Relaxed surfaces of In7Lu27ZrN35 (R3)

Miller indices refer to the conventional cell with roughly a = 8.9 Å, c = 40.5 Å. A slab's termination, or an adsorbate's site, needn't be the most stable one. Unless it was free, the lattice is the bulk crystal's, which may come from another functional.

A (10-14) slab (14 In, 54 Lu, 70 N and 2 Zr atoms), relaxed in r2SCAN with the first 52 atoms held:
140
Lattice="8.8528 0 0 0 16.9527 0 0 0 27.6631" pbc="T T F"
N 4.426 16.827 11.642
Zr 4.426 8.329 11.659
In 5.058 5.064 11.841
N 5.06 13.531 11.839
Lu 5.691 1.84 11.99
N 5.647 10.194 12.019
N 6.264 7.062 12.175
Lu 6.322 15.51 12.179
N 6.956 3.79 12.354
Lu 6.96 12.24 12.372
N 7.586 0.535 12.517
Lu 7.594 8.942 12.562
In 8.23 5.717 12.719
N 8.218 14.189 12.718
Lu 0 2.495 12.865
N 0 10.913 12.909
N 0.627 7.67 13.064
Lu 0.632 16.169 13.055
N 1.271 4.443 13.218
Lu 1.268 12.892 13.235
N 1.897 1.194 13.388
Lu 1.898 9.61 13.446
In 2.531 6.383 13.587
N 2.524 14.855 13.592
Lu 3.162 3.159 13.736
N 3.153 11.577 13.786
N 3.812 8.341 13.866
Lu 3.795 16.831 13.927
N 4.426 5.107 14.094
Lu 4.426 13.553 14.117
N 5.058 1.854 14.265
Lu 5.054 10.269 14.313
In 5.69 7.043 14.459
N 5.695 15.517 14.468
Lu 6.323 3.819 14.61
N 6.324 12.229 14.648
Lu 6.956 0.537 14.803
N 6.953 9 14.823
N 7.588 5.764 14.964
Lu 7.584 14.222 14.979
N 8.222 2.517 15.138
Lu 8.213 10.925 15.185
In 0 7.704 15.335
N 0 16.181 15.334
Lu 0.634 4.48 15.483
N 0.613 12.903 15.602
Lu 1.265 1.198 15.676
N 1.273 9.654 15.689
N 1.902 6.429 15.843
Lu 1.903 14.884 15.855
N 2.53 3.175 16.013
Lu 2.533 11.591 16.062
Lu 7.974 15.484 7.677
N 8.034 7.056 7.812
N 0.112 0.273 8.05
Lu 0.267 8.851 8.045
In 1.149 2.393 8.082
Lu 0.751 5.686 8.226
N 0.755 14.322 8.278
N 1.454 10.792 8.5
N 2 7.611 8.639
Lu 1.997 16.183 8.582
Lu 2.406 12.827 8.669
N 2.654 4.463 8.834
N 3.184 1.153 8.9
Lu 3.214 9.604 8.951
N 3.828 14.838 9.133
Lu 3.817 6.305 9.163
In 4.363 3.107 9.268
N 4.444 11.557 9.313
Lu 5.009 16.864 9.424
N 5.03 8.322 9.623
Lu 5.598 13.489 9.615
N 5.681 4.998 9.655
Lu 6.971 6.964 9.666
N 6.967 15.47 9.699
N 6.248 1.803 9.805
Lu 6.267 10.287 9.826
Lu 8.192 0.608 10.111
In 7.474 3.734 10.091
N 8.245 8.979 10.215
N 7.485 12.207 10.23
N 0.028 5.649 10.4
Lu 8.818 14.138 10.374
Lu 0.557 10.929 10.517
N 0.573 2.446 10.644
Lu 1.261 7.605 10.836
N 1.288 16.176 10.816
In 1.86 4.349 10.906
N 1.878 12.877 10.947
Lu 2.47 1.235 11.073
N 2.604 9.561 11.203
Lu 3.129 14.862 11.284
N 3.2 6.452 11.358
Lu 3.739 11.582 11.487
N 3.767 3.104 11.565
In 3.204 8.399 16.189
Lu 3.823 5.187 16.319
N 3.17 16.832 16.25
N 3.794 13.581 16.446
Lu 4.429 1.878 16.483
N 4.429 10.347 16.528
N 5.071 7.102 16.815
Lu 5.083 15.533 16.782
N 5.647 3.826 16.864
Lu 5.694 12.209 16.888
N 6.335 0.544 17.207
In 6.411 9.011 17.151
Lu 6.996 5.885 17.286
N 6.988 14.232 17.398
Lu 7.607 2.465 17.507
N 8.297 7.76 17.535
N 7.64 10.976 17.451
Lu 8.32 16.178 17.532
N 0.695 1.168 17.868
In 0.689 9.649 17.872
N 8.821 4.485 18.03
Lu 1.372 6.543 18.051
Zr 0.025 12.895 18.062
N 1.247 14.843 18.103
Lu 1.926 3.172 18.213
N 1.884 11.666 18.289
Lu 2.519 16.846 18.421
N 3.107 5.156 18.539
N 2.546 8.424 18.461
Lu 3.133 13.571 18.621
N 3.755 1.842 18.746
In 3.727 10.356 18.749
Lu 4.916 3.883 19.021
Lu 4.575 7.204 19.012
N 4.476 15.595 19.03
N 4.948 12.351 19.097
Lu 5.514 0.73 19.303
N 5.559 9.243 19.307
N 6.196 5.641 19.416
Lu 6.178 14.027 19.512
N 6.724 2.634 19.612
In 6.735 10.997 19.627
N 7.914 12.751 19.876
Lu 7.778 4.417 20.006

A (10-14) slab (14 In, 54 Lu, 70 N and 2 Zr atoms), relaxed in r2SCAN with the first 52 atoms held:
140
Lattice="8.8528 0 0 0 16.9527 0 0 0 27.6631" pbc="T T F"
N 4.426 16.827 11.642
Zr 4.426 8.329 11.659
In 5.058 5.064 11.841
N 5.06 13.531 11.839
Lu 5.691 1.84 11.99
N 5.647 10.194 12.019
N 6.264 7.062 12.175
Lu 6.322 15.51 12.179
N 6.956 3.79 12.354
Lu 6.96 12.24 12.372
N 7.586 0.535 12.517
Lu 7.594 8.942 12.562
In 8.23 5.717 12.719
N 8.218 14.189 12.718
Lu 0 2.495 12.865
N 0 10.913 12.909
N 0.627 7.67 13.064
Lu 0.632 16.169 13.055
N 1.271 4.443 13.218
Lu 1.268 12.892 13.235
N 1.897 1.194 13.388
Lu 1.898 9.61 13.446
In 2.531 6.383 13.587
N 2.524 14.855 13.592
Lu 3.162 3.159 13.736
N 3.153 11.577 13.786
N 3.812 8.341 13.866
Lu 3.795 16.831 13.927
N 4.426 5.107 14.094
Lu 4.426 13.553 14.117
N 5.058 1.854 14.265
Lu 5.054 10.269 14.313
In 5.69 7.043 14.459
N 5.695 15.517 14.468
Lu 6.323 3.819 14.61
N 6.324 12.229 14.648
Lu 6.956 0.537 14.803
N 6.953 9 14.823
N 7.588 5.764 14.964
Lu 7.584 14.222 14.979
N 8.222 2.517 15.138
Lu 8.213 10.925 15.185
In 0 7.704 15.335
N 0 16.181 15.334
Lu 0.634 4.48 15.483
N 0.613 12.903 15.602
Lu 1.265 1.198 15.676
N 1.273 9.654 15.689
N 1.902 6.429 15.843
Lu 1.903 14.884 15.855
N 2.53 3.175 16.013
Lu 2.533 11.591 16.062
Lu 7.967 15.498 7.676
N 8.572 3.743 7.835
N 0.115 0.275 8.055
Lu 0.364 9.049 8.055
In 1.146 2.246 8.281
Lu 0.901 5.427 8.291
N 0.743 14.309 8.263
N 1.921 7.674 8.513
N 1.448 10.755 8.47
Lu 1.988 16.153 8.602
Lu 2.423 12.867 8.686
N 2.687 4.444 8.821
N 3.142 1.164 8.857
Lu 3.277 9.63 8.962
Lu 3.874 6.31 9.14
N 3.804 14.794 9.117
In 4.346 3.06 9.285
N 4.443 11.543 9.289
Lu 4.991 16.855 9.422
N 5.694 5.072 9.589
N 5.073 8.285 9.581
Lu 5.595 13.497 9.625
In 7.455 3.662 9.681
N 6.949 15.457 9.679
N 6.203 1.769 9.762
Lu 6.282 10.31 9.833
Lu 6.921 6.908 10.046
N 8.238 8.945 10.047
Lu 8.172 0.59 10.168
N 7.501 12.177 10.211
N 0.043 5.767 10.364
Lu 8.815 14.154 10.387
N 0.609 2.394 10.617
Lu 0.57 10.969 10.566
Lu 1.292 7.605 10.81
N 1.291 16.148 10.79
N 1.869 12.849 10.915
In 1.839 4.318 10.968
Lu 2.474 1.205 11.14
N 2.637 9.56 11.157
N 3.222 6.468 11.283
Lu 3.134 14.868 11.326
N 3.758 3.127 11.509
Lu 3.756 11.593 11.528
N 3.176 16.817 16.202
In 3.2 8.399 16.258
Lu 3.82 5.165 16.366
N 3.783 13.558 16.375
Lu 4.466 1.852 16.544
N 4.398 10.334 16.48
N 5.643 3.831 16.843
N 5.058 7.102 16.77
Lu 5.083 15.542 16.766
Lu 5.714 12.206 16.99
N 6.319 0.564 17.092
Lu 6.976 5.883 17.296
In 6.408 9.036 17.252
N 6.998 14.118 17.341
N 7.657 11.027 17.401
Lu 7.625 2.448 17.501
N 8.282 7.776 17.511
Zr 0.096 12.913 17.713
N 0.719 1.212 17.847
Lu 8.268 16.168 17.843
In 0.65 9.662 17.914
N 8.816 4.52 17.98
N 1.223 14.723 18.019
Lu 1.357 6.532 18.057
Lu 1.926 3.143 18.215
N 1.786 11.672 18.223
Lu 2.58 16.886 18.437
N 3.105 5.172 18.53
N 2.498 8.444 18.466
Lu 3.142 13.573 18.613
N 3.723 1.85 18.715
In 3.735 10.361 18.759
N 4.334 15.496 18.92
Lu 4.921 3.822 19.047
Lu 4.56 7.18 19.021
N 4.904 12.308 19.1
N 5.509 9.196 19.28
Lu 5.753 0.604 19.38
N 6.184 5.645 19.393
Lu 6.143 14.294 19.537
N 6.76 2.68 19.569
N 7.215 16.069 19.701
In 6.671 10.982 19.936
Lu 7.787 4.433 19.981
